Relaxed structures from a DFT study of the coincidence interface of Ru(0001) with N-terminated TiN(111)

They can include metastable forms and reference structures, such as a clean host or a free molecule. Learned potentials proposed many of the starting structures, and made any amorphous part.

A slab (N52Ru62Ti39), relaxed in r2SCAN with the first 26 atoms held:
153
Lattice="10.8172 0 0 -5.4086 9.368 0 0 0 28.1765" pbc="T T F"
Ti 4.572 0.243 20.955
Ti 7.485 0.963 20.955
Ti -0.42 1.684 20.955
Ti 2.492 2.404 20.955
Ti 5.404 3.125 20.955
Ti 8.317 3.846 20.955
Ti 0.412 4.566 20.955
Ti 3.324 5.287 20.955
Ti 6.236 6.008 20.955
Ti -1.668 6.728 20.955
Ti 1.244 7.449 20.955
Ti 4.156 8.169 20.955
Ti -3.749 8.89 20.955
N 10.813 0.002 22.176
N 2.908 0.723 22.176
N 5.82 1.444 22.176
N 8.733 2.164 22.176
N 0.828 2.885 22.176
N 3.74 3.606 22.176
N 6.652 4.326 22.176
N -1.252 5.047 22.176
N 1.66 5.767 22.176
N 4.572 6.488 22.176
N -3.333 7.209 22.176
N -0.42 7.929 22.176
N 2.492 8.65 22.176
Ru 0.07 1.89 6.824
Ru 2.769 1.891 6.82
Ru 5.483 1.891 6.825
Ru 8.175 1.891 6.827
Ru -1.29 4.234 6.845
Ru 4.127 4.229 6.84
Ru 6.832 4.231 6.815
Ru -2.639 6.573 6.831
Ru 5.476 6.571 6.827
Ru -3.989 8.914 6.804
Ru -1.28 8.906 6.837
Ru 1.422 8.912 6.85
Ru 4.122 8.908 6.836
Ru 1.423 4.242 6.853
Ru 0.076 6.57 6.852
Ru 2.763 6.574 6.85
Ru 0.068 0.323 8.868
Ru 2.771 0.331 8.869
Ru 5.475 0.334 8.896
Ru 8.163 0.327 8.893
Ru -1.291 2.667 8.884
Ru 1.419 2.678 8.882
Ru 4.128 2.677 8.874
Ru 6.824 2.675 8.878
Ru -2.637 4.997 8.88
Ru 0.07 5.012 8.922
Ru 2.776 5.024 8.914
Ru 5.494 5.01 8.883
Ru -1.273 7.341 8.896
Ru -3.981 7.357 8.868
Ru 1.415 7.356 8.934
Ru 4.119 7.356 8.895
Ru 0.075 1.882 10.978
Ru 2.769 1.891 10.975
Ru 5.506 1.908 11.017
Ru 8.159 1.928 10.997
Ru -1.298 4.228 11.049
Ru 4.156 4.237 11.019
Ru 6.821 4.198 11.031
Ru 1.43 4.263 11.042
Ru -2.639 6.548 10.999
Ru 5.484 6.574 11
Ru -3.983 8.922 10.963
Ru -1.285 8.904 11
Ru 4.114 8.918 10.997
Ru 0.1 6.577 11.065
Ru 2.739 6.586 11.051
Ru 1.411 8.905 11.056
Ru 0.084 0.282 13.034
Ru 2.769 0.387 13.035
Ru 1.346 2.668 13.043
Ru -3.909 7.385 13.038
Ru 8.207 0.226 13.115
Ru 5.479 0.404 13.123
Ru -1.314 2.607 13.067
Ru 4.056 2.705 13.066
Ru 5.485 5.051 13.141
Ru 4.185 7.317 13.072
Ru -1.249 7.43 13.086
Ru -2.618 5.039 13.192
Ru 0.047 5.035 13.222
Ru 2.761 5.003 13.176
N 6.689 4.381 14.721
N 1.604 5.711 14.739
N 5.813 1.446 14.838
N -1.29 5.025 14.822
N -0.412 7.973 14.832
N 8.728 2.151 14.858
N 3.743 3.598 14.86
N 4.606 6.464 14.864
N 2.513 8.658 14.864
N -0.01 0.026 15.008
N 2.908 0.7 15
N 0.84 2.855 14.977
N -3.365 7.214 14.966
Ti 7.051 2.658 15.758
Ti 0.015 6.261 15.799
Ti 2.879 6.962 15.764
Ti 9.13 0.501 15.902
Ti 1.258 1.192 15.902
Ti 4.173 1.914 15.884
Ti -0.826 3.352 15.895
Ti 2.103 4.064 15.865
Ti 5.006 4.818 15.91
Ti -2.918 5.534 15.927
Ti 5.803 7.701 15.888
Ti -2.094 8.386 15.886
Ti 0.823 9.113 15.855
N 4.582 0.239 17.202
N 7.481 0.968 17.176
N -0.427 1.684 17.225
N 2.497 2.407 17.222
N 5.415 3.126 17.165
N 8.309 3.846 17.174
N 0.401 4.577 17.176
N 3.318 5.276 17.158
N 6.234 6.005 17.2
N -1.658 6.726 17.185
N 1.245 7.438 17.15
N 4.136 8.153 17.197
N -3.75 8.887 17.24
Ti 10.802 0.008 18.421
Ti 2.917 0.722 18.423
Ti 5.837 1.448 18.385
Ti 8.717 2.183 18.397
Ti 0.819 2.891 18.416
Ti 3.74 3.6 18.412
Ti 6.652 4.313 18.393
Ti -1.253 5.059 18.403
Ti 1.661 5.763 18.366
Ti 4.562 6.48 18.396
Ti -3.349 7.2 18.42
Ti -0.424 7.925 18.397
Ti 2.491 8.639 18.397
N 9.14 0.476 19.57
N 1.241 1.204 19.58
N 4.157 1.925 19.575
N 7.067 2.643 19.575
N -0.837 3.368 19.573
N 2.078 4.089 19.569
N 4.985 4.805 19.57
N -2.914 5.525 19.575
N -0.001 6.247 19.563
N 2.901 6.967 19.562
N 5.817 7.685 19.578
N -2.079 8.408 19.574
N 0.83 9.125 19.563

A slab (N52Ru64Ti39), relaxed in r2SCAN with the first 26 atoms held:
155
Lattice="10.8172 0 0 -5.4086 9.368 0 0 0 28.1765" pbc="T T F"
Ti 4.572 0.242 20.955
Ti 7.484 0.963 20.955
Ti -0.421 1.684 20.955
Ti 2.492 2.404 20.955
Ti 5.404 3.125 20.955
Ti 8.316 3.845 20.955
Ti 0.411 4.566 20.955
Ti 3.324 5.287 20.955
Ti 6.236 6.007 20.955
Ti -1.669 6.728 20.955
Ti 1.244 7.448 20.955
Ti 4.156 8.169 20.955
Ti -3.749 8.89 20.955
N 10.813 0.002 22.176
N 2.908 0.723 22.176
N 5.82 1.443 22.176
N 8.732 2.164 22.176
N 0.828 2.885 22.176
N 3.74 3.605 22.176
N 6.652 4.326 22.176
N -1.253 5.046 22.176
N 1.66 5.767 22.176
N 4.572 6.488 22.176
N -3.333 7.208 22.176
N -0.421 7.929 22.176
N 2.492 8.649 22.176
Ru -0.107 1.98 6.774
Ru 2.592 1.984 6.774
Ru 5.304 1.981 6.79
Ru 8.004 1.983 6.793
Ru -1.46 4.331 6.79
Ru 1.243 4.335 6.801
Ru 3.947 4.326 6.793
Ru 6.652 4.326 6.783
Ru -2.812 6.668 6.793
Ru -0.104 6.671 6.809
Ru 2.59 6.67 6.809
Ru 5.296 6.666 6.79
Ru -4.163 9.013 6.774
Ru -1.452 9.006 6.801
Ru 1.245 9.004 6.809
Ru 3.94 9.005 6.801
Ru -0.106 0.419 8.834
Ru 2.597 0.426 8.834
Ru -1.465 2.762 8.832
Ru 1.239 2.764 8.834
Ru 3.948 2.77 8.832
Ru 6.639 2.77 8.837
Ru -2.811 5.092 8.837
Ru 5.312 5.115 8.837
Ru -4.16 7.446 8.832
Ru 5.298 0.425 8.861
Ru 7.993 0.424 8.857
Ru -0.11 5.104 8.861
Ru 2.603 5.115 8.857
Ru -1.456 7.438 8.857
Ru 1.244 7.448 8.89
Ru 3.951 7.449 8.861
Ru -0.111 1.974 10.945
Ru 2.588 1.99 10.945
Ru -4.156 9.013 10.945
Ru 5.301 1.993 10.996
Ru 7.979 2.005 10.976
Ru -1.469 4.322 10.996
Ru 1.243 4.331 10.968
Ru 3.979 4.337 10.976
Ru 6.652 4.326 10.983
Ru -2.819 6.635 10.976
Ru -0.091 6.671 11.017
Ru 2.584 6.682 11.017
Ru 5.307 6.663 10.996
Ru -1.456 9.007 10.968
Ru 1.238 8.993 11.017
Ru 3.944 9.007 10.968
Ru -0.079 0.369 13.009
Ru 8.05 0.389 13.044
Ru 2.628 0.475 13.009
Ru -1.486 2.678 13.034
Ru 1.182 2.766 13.009
Ru 3.885 2.829 13.034
Ru 2.544 5.084 13.044
Ru -4.078 7.47 13.034
Ru -1.455 7.505 13.044
Ru 5.304 0.474 13.075
Ru -0.155 5.084 13.075
Ru 3.99 7.42 13.075
Ru 6.619 2.729 13.178
Ru -2.765 5.095 13.178
Ru 5.286 5.153 13.178
Ru 1.244 7.448 13.453
N 6.652 4.326 14.58
N 5.852 1.492 14.824
N -1.311 5.05 14.824
N 1.676 5.762 14.805
N 4.598 6.435 14.824
N -0.433 7.917 14.805
N 2.488 8.666 14.805
N 8.744 2.192 14.918
N 3.758 3.581 14.918
N -3.363 7.204 14.918
N 10.788 0.032 14.983
N 2.894 0.687 14.983
N 0.865 2.891 14.983
Ti -0.004 6.218 15.832
Ti 2.933 6.983 15.832
Ti 0.802 9.144 15.832
Ti 9.126 0.533 15.888
Ti 1.244 1.203 15.871
Ti 4.15 1.906 15.862
Ti 7.068 2.635 15.946
Ti -0.818 3.369 15.862
Ti 2.131 4.08 15.888
Ti 4.98 4.811 15.946
Ti -2.909 5.531 15.946
Ti 5.807 7.703 15.862
Ti -2.118 8.364 15.888
N 1.244 7.448 17.144
N 4.589 0.243 17.186
N 7.48 0.964 17.177
N -0.429 1.684 17.214
N 2.496 2.411 17.214
N 5.41 3.129 17.191
N 8.31 3.848 17.191
N 0.402 4.58 17.186
N 3.327 5.29 17.177
N 6.237 6 17.191
N -1.668 6.723 17.177
N 4.148 8.154 17.186
N -3.746 8.882 17.214
Ti 2.917 0.72 18.413
Ti 5.827 1.45 18.393
Ti 8.729 2.187 18.413
Ti 0.825 2.894 18.413
Ti 3.762 3.597 18.413
Ti 6.652 4.326 18.419
Ti -1.262 5.049 18.393
Ti 1.669 5.772 18.389
Ti 4.574 6.479 18.393
Ti -3.351 7.194 18.413
Ti -0.421 7.918 18.389
Ti 2.483 8.655 18.389
Ti 5.397 9.363 18.413
N 9.146 0.477 19.57
N 1.244 1.203 19.572
N 4.152 1.921 19.578
N 7.069 2.643 19.581
N -0.832 3.363 19.578
N 2.073 4.091 19.57
N 4.986 4.807 19.581
N -2.916 5.528 19.581
N 0.003 6.25 19.563
N 2.901 6.973 19.563
N 5.819 7.694 19.578
N -2.079 8.409 19.57
N 0.826 9.121 19.563

A slab (N52Ru64Ti39), relaxed in r2SCAN with the first 26 atoms held:
155
Lattice="10.8172 0 0 -5.4086 9.368 0 0 0 28.1765" pbc="T T F"
Ti 4.571 0.242 20.955
Ti 7.483 0.962 20.955
Ti -0.422 1.683 20.955
Ti 2.491 2.403 20.955
Ti 5.403 3.124 20.955
Ti 8.315 3.845 20.955
Ti 0.41 4.565 20.955
Ti 3.323 5.286 20.955
Ti 6.235 6.006 20.955
Ti -1.67 6.727 20.955
Ti 1.242 7.448 20.955
Ti 4.155 8.168 20.955
Ti -3.75 8.889 20.955
N 10.812 0.001 22.176
N 2.907 0.722 22.176
N 5.819 1.443 22.176
N 8.731 2.163 22.176
N 0.826 2.884 22.176
N 3.739 3.604 22.176
N 6.651 4.325 22.176
N -1.254 5.046 22.176
N 1.659 5.766 22.176
N 4.571 6.487 22.176
N -3.334 7.207 22.176
N -0.422 7.928 22.176
N 2.491 8.649 22.176
Ru -0.006 1.565 6.769
Ru 2.702 1.565 6.778
Ru 5.408 1.555 6.774
Ru 8.104 1.564 6.778
Ru -1.359 3.908 6.782
Ru 1.343 3.907 6.783
Ru 4.042 3.904 6.774
Ru 6.759 3.912 6.774
Ru -2.706 6.249 6.783
Ru -0.006 6.247 6.803
Ru 2.696 6.244 6.782
Ru 5.403 6.243 6.778
Ru -4.06 8.588 6.769
Ru -1.354 8.588 6.782
Ru 1.347 8.584 6.783
Ru 4.049 8.587 6.769
Ru 2.698 0.005 8.831
Ru 5.393 0.006 8.846
Ru 10.812 0.001 8.818
Ru 6.75 2.338 8.822
Ru 9.457 2.341 8.831
Ru 1.345 2.351 8.83
Ru 4.049 2.35 8.822
Ru 2.707 4.692 8.846
Ru 5.41 4.683 8.822
Ru 8.108 4.675 8.846
Ru -4.055 7.025 8.83
Ru 4.054 7.026 8.831
Ru 2.693 9.364 8.83
Ru -0.005 4.682 8.853
Ru -1.362 7.028 8.853
Ru 1.349 7.03 8.853
Ru -0.014 1.557 10.943
Ru -4.063 8.598 10.943
Ru 4.06 8.584 10.943
Ru 2.703 1.573 10.952
Ru 5.394 1.563 10.971
Ru 8.096 1.562 10.952
Ru -1.364 3.905 10.985
Ru 1.359 3.915 10.982
Ru 4.055 3.912 10.971
Ru 6.759 3.897 10.971
Ru -2.707 6.23 10.982
Ru -0.006 6.247 10.99
Ru 2.701 6.241 10.985
Ru 5.409 6.238 10.952
Ru -1.354 8.593 10.985
Ru 1.331 8.595 10.982
Ru 10.812 0.001 13.004
Ru 2.695 0.083 13.03
Ru 9.391 2.3 13.03
Ru 1.268 2.375 13.021
Ru 4.123 6.99 13.03
Ru -3.996 7.08 13.021
Ru 2.711 9.286 13.021
Ru 6.748 2.278 13.059
Ru 3.998 2.382 13.059
Ru -0.065 4.686 13.054
Ru 5.463 4.711 13.059
Ru 1.376 6.976 13.054
Ru -1.328 7.079 13.054
Ru -2.71 4.711 13.178
Ru 2.676 4.672 13.178
Ru 0.017 9.356 13.178
N 5.815 1.438 14.763
N 3.737 3.61 14.763
N 6.657 4.324 14.763
N -1.298 5.011 14.791
N 1.711 5.745 14.791
N -0.429 7.984 14.791
N 2.918 0.707 14.94
N 8.739 2.181 14.94
N 0.869 2.849 14.945
N 4.552 6.485 14.94
N -3.386 7.188 14.945
N 2.499 8.703 14.945
N 10.812 0.001 14.999
Ti -0.006 6.247 15.723
Ti -0.795 3.349 15.846
Ti 2.899 7.011 15.846
Ti -2.12 8.379 15.846
Ti 9.155 0.514 15.884
Ti 1.267 1.18 15.884
Ti 4.145 1.932 15.9
Ti 7.064 2.63 15.9
Ti 2.102 4.082 15.897
Ti 5 4.809 15.9
Ti -2.934 5.503 15.897
Ti 5.787 7.678 15.884
Ti 0.815 9.154 15.897
N 4.578 0.243 17.184
N 7.475 0.965 17.2
N -0.421 1.689 17.223
N 2.497 2.409 17.2
N 5.403 3.124 17.172
N 8.31 3.85 17.184
N 0.408 4.576 17.156
N 3.32 5.279 17.184
N 6.237 5.998 17.2
N -1.66 6.724 17.156
N 1.234 7.441 17.156
N 4.15 8.166 17.223
N -3.745 8.886 17.223
Ti 10.812 0.001 18.421
Ti 2.925 0.722 18.409
Ti 5.821 1.456 18.404
Ti 8.722 2.179 18.409
Ti 0.836 2.885 18.408
Ti 3.749 3.596 18.404
Ti 6.639 4.32 18.404
Ti -1.252 5.046 18.382
Ti 1.658 5.768 18.382
Ti 4.562 6.471 18.409
Ti -3.338 7.199 18.408
Ti -0.423 7.926 18.382
Ti 2.485 8.656 18.408
N 9.145 0.48 19.576
N 1.242 1.205 19.576
N 4.153 1.921 19.58
N 7.069 2.643 19.58
N -0.835 3.37 19.568
N 2.07 4.092 19.568
N 4.986 4.807 19.58
N -2.91 5.526 19.568
N -0.006 6.247 19.552
N 2.901 6.967 19.568
N 5.821 7.687 19.576
N -2.083 8.403 19.568
N 0.823 9.122 19.568

A slab (N52Ru64Ti39), relaxed in r2SCAN with the first 26 atoms held:
155
Lattice="10.8172 0 0 -5.4086 9.368 0 0 0 28.1765" pbc="T T F"
Ti 4.575 0.254 20.955
Ti 7.488 0.974 20.955
Ti -0.417 1.695 20.955
Ti 2.495 2.415 20.955
Ti 5.408 3.136 20.955
Ti 8.32 3.857 20.955
Ti 0.415 4.577 20.955
Ti 3.327 5.298 20.955
Ti 6.24 6.019 20.955
Ti -1.665 6.739 20.955
Ti 1.247 7.46 20.955
Ti 4.159 8.18 20.955
Ti -3.746 8.901 20.955
N -0.001 0.013 22.176
N 2.911 0.734 22.176
N 5.824 1.455 22.176
N 8.736 2.175 22.176
N 0.831 2.896 22.176
N 3.743 3.616 22.176
N 6.656 4.337 22.176
N -1.249 5.058 22.176
N 1.663 5.778 22.176
N 4.575 6.499 22.176
N -3.329 7.22 22.176
N -0.417 7.94 22.176
N 2.495 8.661 22.176
Ru 0.302 0.313 6.774
Ru 3.02 0.322 6.774
Ru 5.718 0.317 6.782
Ru 8.42 0.315 6.784
Ru -1.043 2.653 6.782
Ru 1.664 2.652 6.778
Ru 4.371 2.658 6.784
Ru 7.072 2.656 6.804
Ru -2.393 4.994 6.784
Ru 0.309 4.996 6.769
Ru 3.018 4.997 6.769
Ru 5.723 4.997 6.782
Ru -3.741 7.332 6.774
Ru -1.045 7.341 6.778
Ru 1.663 7.342 6.769
Ru 4.37 7.342 6.778
Ru 1.67 1.092 8.822
Ru 4.369 1.084 8.846
Ru 9.785 1.101 8.846
Ru 0.314 3.435 8.832
Ru 3.022 3.434 8.83
Ru -1.047 5.773 8.83
Ru 1.663 5.778 8.819
Ru 4.367 5.782 8.832
Ru 7.062 5.783 8.846
Ru -2.399 8.115 8.822
Ru 0.308 8.118 8.832
Ru 3.014 8.128 8.83
Ru 5.718 8.127 8.822
Ru 7.073 1.091 8.853
Ru 5.716 3.437 8.853
Ru 8.427 3.439 8.853
Ru 0.32 4.993 10.943
Ru 3.014 5.007 10.943
Ru 1.655 7.334 10.943
Ru 0.315 0.321 10.971
Ru 3.02 0.306 10.971
Ru 5.714 0.315 10.985
Ru 8.437 0.324 10.982
Ru 1.669 2.647 10.952
Ru 4.37 2.639 10.982
Ru -1.039 2.65 10.985
Ru 7.072 2.656 10.99
Ru -2.409 5.004 10.982
Ru 5.723 5.002 10.985
Ru -3.754 7.34 10.971
Ru -1.052 7.339 10.952
Ru 4.372 7.35 10.952
Ru 0.383 3.399 13.03
Ru 3.081 3.488 13.021
Ru -1.029 5.695 13.021
Ru 1.663 5.778 13.004
Ru 4.364 5.86 13.03
Ru 0.242 8.077 13.03
Ru 2.937 8.152 13.021
Ru 1.723 1.12 13.059
Ru 7.012 1.095 13.054
Ru 8.453 3.385 13.054
Ru 5.75 3.487 13.054
Ru -2.401 8.055 13.059
Ru 5.667 8.159 13.059
Ru 4.368 1.12 13.178
Ru 9.754 1.082 13.178
Ru 7.094 5.765 13.178
N -0.003 0.019 14.764
N 2.917 0.733 14.764
N 5.78 1.42 14.791
N 8.788 2.155 14.791
N 6.648 4.392 14.791
N -3.333 7.215 14.764
N 0.812 2.894 14.94
N 3.692 3.597 14.945
N -1.241 5.112 14.945
N 4.586 6.484 14.94
N -0.409 7.957 14.94
N 2.538 8.626 14.945
N 1.663 5.778 14.999
Ti 7.072 2.656 15.724
Ti -0.841 3.42 15.846
Ti 4.957 4.789 15.846
Ti 0.873 9.126 15.846
Ti 9.18 0.491 15.896
Ti 1.26 1.218 15.9
Ti 4.143 1.913 15.896
Ti 2.048 4.087 15.883
Ti -2.924 5.564 15.896
Ti 0.006 6.291 15.883
Ti 2.935 6.957 15.883
Ti 5.814 7.71 15.9
Ti -2.085 8.407 15.9
N 4.571 0.259 17.184
N 7.486 0.985 17.157
N -0.419 1.688 17.184
N 2.497 2.406 17.2
N 5.418 3.133 17.157
N 8.312 3.849 17.157
N 0.41 4.575 17.223
N 3.332 5.295 17.223
N 6.247 6.02 17.184
N -1.674 6.742 17.2
N 1.247 7.466 17.223
N 4.166 8.187 17.2
N -3.746 8.901 17.173
Ti 0.01 0.005 18.404
Ti 2.899 0.729 18.404
Ti 5.825 1.454 18.382
Ti 8.735 2.177 18.382
Ti 0.822 2.88 18.409
Ti 3.74 3.608 18.407
Ti 6.655 4.336 18.382
Ti -1.255 5.065 18.407
Ti 1.663 5.778 18.421
Ti 4.593 6.499 18.409
Ti -3.328 7.233 18.404
Ti -0.426 7.956 18.409
Ti 2.504 8.662 18.407
N 9.148 0.501 19.568
N 1.247 1.216 19.58
N 4.167 1.935 19.568
N 7.072 2.656 19.553
N -0.839 3.376 19.568
N 2.082 4.096 19.576
N 4.995 4.812 19.568
N -2.917 5.531 19.568
N -0.003 6.257 19.576
N 2.911 6.982 19.576
N 5.822 7.699 19.58
N -2.079 8.42 19.58
N 0.834 9.147 19.568

A slab (N52Ru64Ti39), relaxed in r2SCAN with the first 26 atoms held:
155
Lattice="10.8172 0 0 -5.4086 9.368 0 0 0 28.1765" pbc="T T F"
Ti 9.154 0.487 20.955
Ti 1.249 1.207 20.955
Ti 4.161 1.928 20.955
Ti 7.074 2.649 20.955
Ti -0.831 3.369 20.955
Ti 2.081 4.09 20.955
Ti 4.993 4.811 20.955
Ti -2.911 5.531 20.955
Ti 0.001 6.252 20.955
Ti 2.913 6.972 20.955
Ti 5.826 7.693 20.955
Ti -2.079 8.414 20.955
Ti 0.833 9.134 20.955
N 0.001 0.006 22.176
N 2.913 0.727 22.176
N 5.826 1.448 22.176
N 8.738 2.168 22.176
N 0.833 2.889 22.176
N 3.745 3.61 22.176
N 6.658 4.33 22.176
N -1.247 5.051 22.176
N 1.665 5.771 22.176
N 4.577 6.492 22.176
N -3.327 7.213 22.176
N -0.415 7.933 22.176
N 2.497 8.654 22.176
Ru -0.104 1.988 6.772
Ru 2.601 1.989 6.772
Ru 5.311 1.987 6.79
Ru 8.009 1.988 6.788
Ru -1.457 4.336 6.79
Ru 1.247 4.337 6.792
Ru 3.954 4.331 6.788
Ru 6.658 4.33 6.785
Ru -2.807 6.671 6.788
Ru -0.103 6.674 6.799
Ru 2.599 6.672 6.799
Ru 5.301 6.668 6.79
Ru -4.159 9.013 6.772
Ru -1.448 9.012 6.792
Ru 1.25 9.013 6.799
Ru 3.948 9.009 6.792
Ru -0.1 0.426 8.827
Ru 2.6 0.43 8.827
Ru -1.46 2.765 8.833
Ru 1.247 2.766 8.827
Ru 3.952 2.775 8.833
Ru 6.648 2.777 8.839
Ru -2.809 5.098 8.839
Ru 5.317 5.116 8.839
Ru -4.154 7.451 8.833
Ru 5.3 0.43 8.857
Ru 8.001 0.43 8.853
Ru -0.103 5.105 8.857
Ru 2.608 5.117 8.853
Ru -1.453 7.444 8.853
Ru 1.249 7.453 8.868
Ru 3.959 7.456 8.857
Ru -0.105 1.982 10.945
Ru 2.597 1.992 10.945
Ru -4.154 9.016 10.945
Ru 5.307 2 10.995
Ru 7.983 2.006 10.978
Ru -1.466 4.325 10.995
Ru 1.257 4.327 10.961
Ru 3.982 4.344 10.978
Ru 6.658 4.33 11.013
Ru -2.81 6.64 10.978
Ru -0.085 6.673 10.998
Ru 2.591 6.688 10.998
Ru 5.315 6.665 10.995
Ru -1.462 9.009 10.961
Ru 1.241 8.998 10.998
Ru 3.953 9.022 10.961
Ru -0.071 0.378 13.008
Ru 8.004 0.384 13.037
Ru 2.628 0.479 13.008
Ru -1.499 2.662 13.039
Ru 1.19 2.765 13.008
Ru 3.883 2.86 13.039
Ru 2.567 5.137 13.037
Ru -4.045 7.468 13.039
Ru -1.416 7.469 13.037
Ru 5.289 0.462 13.065
Ru -0.125 5.079 13.065
Ru 3.992 7.45 13.065
Ru 6.578 2.719 13.183
Ru -2.724 5.067 13.183
Ru 5.302 5.205 13.183
Ru 1.249 7.453 13.244
N 6.658 4.33 14.621
N 5.854 1.428 14.822
N -1.244 5.085 14.822
N 1.646 5.813 14.799
N 4.546 6.477 14.822
N -0.37 7.928 14.799
N 2.47 8.617 14.799
N 8.775 2.172 14.931
N 3.73 3.575 14.931
N -3.349 7.243 14.931
N 10.78 0.014 14.978
N 2.926 0.69 14.978
N 0.859 2.918 14.978
Ti -0.393 1.713 15.849
Ti 2.508 2.377 15.849
Ti 5.419 3.09 15.845
Ti 8.351 3.877 15.845
Ti 6.203 6.023 15.845
Ti -3.776 8.9 15.849
Ti 4.611 0.234 15.891
Ti 7.539 0.947 15.879
Ti 0.412 4.606 15.891
Ti 3.287 5.259 15.879
Ti -1.67 6.785 15.879
Ti 4.134 8.151 15.891
Ti 1.249 7.453 15.979
N 9.149 0.477 17.198
N 1.249 1.207 17.228
N 4.175 1.933 17.189
N 7.067 2.657 17.156
N -0.843 3.378 17.189
N 2.075 4.099 17.198
N 5.004 4.812 17.156
N -2.915 5.522 17.156
N -0.005 6.251 17.193
N 2.917 6.967 17.193
N 5.823 7.679 17.189
N -2.068 8.415 17.198
N 0.835 9.14 17.193
Ti 10.806 0.001 18.408
Ti 2.924 0.719 18.408
Ti 5.836 1.439 18.395
Ti 8.726 2.174 18.395
Ti 0.834 2.903 18.408
Ti 3.756 3.616 18.395
Ti 6.658 4.33 18.381
Ti -1.245 5.065 18.395
Ti 1.669 5.781 18.414
Ti 4.564 6.487 18.395
Ti -3.327 7.2 18.395
Ti -0.409 7.925 18.414
Ti 2.486 8.653 18.414
N 4.578 0.252 19.576
N 7.494 0.972 19.575
N -0.415 1.688 19.569
N 2.497 2.409 19.569
N 5.412 3.133 19.56
N 8.317 3.85 19.56
N 0.412 4.568 19.576
N 3.331 5.285 19.575
N 6.243 6.007 19.56
N -1.669 6.734 19.575
N 1.249 7.453 19.587
N 4.166 8.17 19.576
N -3.743 8.894 19.569

A slab (N52Ru63Ti39), relaxed in r2SCAN with the first 26 atoms held:
154
Lattice="10.8172 0 0 -5.4086 9.368 0 0 0 28.1765" pbc="T T F"
Ti 4.566 0.241 20.955
Ti 7.478 0.962 20.955
Ti -0.427 1.682 20.955
Ti 2.486 2.403 20.955
Ti 5.398 3.123 20.955
Ti 8.31 3.844 20.955
Ti 0.405 4.565 20.955
Ti 3.318 5.285 20.955
Ti 6.23 6.006 20.955
Ti -1.675 6.726 20.955
Ti 1.237 7.447 20.955
Ti 4.15 8.168 20.955
Ti -3.755 8.888 20.955
N 10.806 0.001 22.176
N 2.902 0.721 22.176
N 5.814 1.442 22.176
N 8.726 2.163 22.176
N 0.821 2.883 22.176
N 3.734 3.604 22.176
N 6.646 4.324 22.176
N -1.259 5.045 22.176
N 1.653 5.766 22.176
N 4.566 6.486 22.176
N -3.339 7.207 22.176
N -0.427 7.927 22.176
N 2.486 8.648 22.176
Ru -0.952 2.225 6.821
Ru 1.76 2.225 6.819
Ru 4.466 2.222 6.844
Ru 7.163 2.219 6.844
Ru -2.299 4.561 6.819
Ru 0.405 4.565 6.795
Ru 3.11 4.559 6.821
Ru 5.818 4.562 6.838
Ru -3.652 6.91 6.817
Ru -0.942 6.909 6.821
Ru 1.754 6.908 6.819
Ru 4.465 6.905 6.817
Ru -5.006 9.247 6.817
Ru 3.105 9.247 6.838
Ru -2.298 9.253 6.838
Ru 0.403 9.253 6.844
Ru 1.757 0.65 8.875
Ru 4.46 0.657 8.915
Ru 7.17 0.662 8.915
Ru 9.875 0.656 8.881
Ru 0.411 3.004 8.861
Ru 3.114 2.997 8.881
Ru 5.811 3.007 8.915
Ru 8.51 3.003 8.881
Ru -0.949 5.34 8.861
Ru 1.754 5.35 8.861
Ru 4.464 5.352 8.881
Ru 7.157 5.351 8.875
Ru -2.306 7.685 8.881
Ru 0.409 7.694 8.881
Ru 3.119 7.692 8.875
Ru 5.814 7.687 8.866
Ru -0.949 2.231 10.987
Ru 1.755 2.215 10.988
Ru 4.475 2.212 11.048
Ru 7.15 2.217 11.048
Ru -2.304 4.571 10.988
Ru 0.405 4.565 10.955
Ru 3.104 4.559 10.987
Ru 5.821 4.577 11.04
Ru -3.674 6.939 11.009
Ru -0.939 6.904 10.987
Ru 1.765 6.908 10.988
Ru 4.501 6.91 11.009
Ru -5.02 9.212 11.009
Ru -2.314 9.249 11.04
Ru 3.117 9.236 11.04
Ru 0.408 9.265 11.048
Ru 0.455 3.02 13.029
Ru -0.957 5.294 13.029
Ru 1.719 5.38 13.029
Ru 1.757 0.705 13.137
Ru 9.879 0.668 13.093
Ru 8.573 2.942 13.061
Ru 3.135 3.082 13.061
Ru 4.452 5.349 13.093
Ru 7.204 5.324 13.137
Ru -2.297 7.677 13.093
Ru 0.325 7.67 13.061
Ru 3.072 7.665 13.137
Ru 7.157 0.585 13.21
Ru 4.4 0.708 13.21
Ru 5.885 3.034 13.21
N 5.814 1.442 14.725
N 0.046 0.04 14.758
N 2.918 0.695 14.832
N 6.615 4.324 14.832
N 4.504 6.516 14.758
N -3.334 7.138 14.758
N 2.5 8.675 14.832
N 8.756 2.183 14.931
N 3.701 3.619 14.931
N -0.424 7.892 14.931
N 0.796 2.878 14.994
N -1.251 5.069 14.994
N 1.67 5.747 14.994
Ti 5.814 7.687 15.729
Ti 4.135 1.92 15.844
Ti 7.067 2.657 15.844
Ti 0.831 9.117 15.844
Ti 9.173 0.508 15.895
Ti 1.244 1.192 15.908
Ti -0.845 3.388 15.893
Ti 2.049 4.07 15.893
Ti 4.943 4.818 15.895
Ti -2.935 5.525 15.908
Ti 0.012 6.236 15.893
Ti 2.907 6.977 15.908
Ti -2.083 8.368 15.895
N 4.563 0.247 17.164
N 7.474 0.956 17.164
N -0.415 1.678 17.206
N 2.501 2.393 17.202
N 5.404 3.123 17.164
N 8.294 3.835 17.202
N 0.405 4.565 17.247
N 3.316 5.297 17.206
N 6.22 6.013 17.156
N -1.684 6.719 17.206
N 1.238 7.466 17.202
N 4.161 8.173 17.156
N -3.756 8.876 17.156
Ti 2.907 0.718 18.406
Ti 5.814 1.442 18.375
Ti 8.726 2.155 18.406
Ti 0.819 2.868 18.423
Ti 3.74 3.608 18.406
Ti 6.64 4.321 18.406
Ti -1.271 5.054 18.423
Ti 1.667 5.771 18.423
Ti 4.585 6.502 18.382
Ti -3.362 7.215 18.382
Ti -0.434 7.931 18.406
Ti 2.486 8.655 18.406
Ti 5.402 9.345 18.382
N 9.141 0.48 19.569
N 1.244 1.198 19.573
N 4.152 1.919 19.565
N 7.058 2.642 19.565
N -0.843 3.359 19.579
N 2.074 4.086 19.579
N 4.983 4.804 19.569
N -2.93 5.522 19.573
N -0.014 6.249 19.579
N 2.901 6.974 19.573
N 5.814 7.687 19.574
N -2.091 8.409 19.569
N 0.823 9.132 19.565
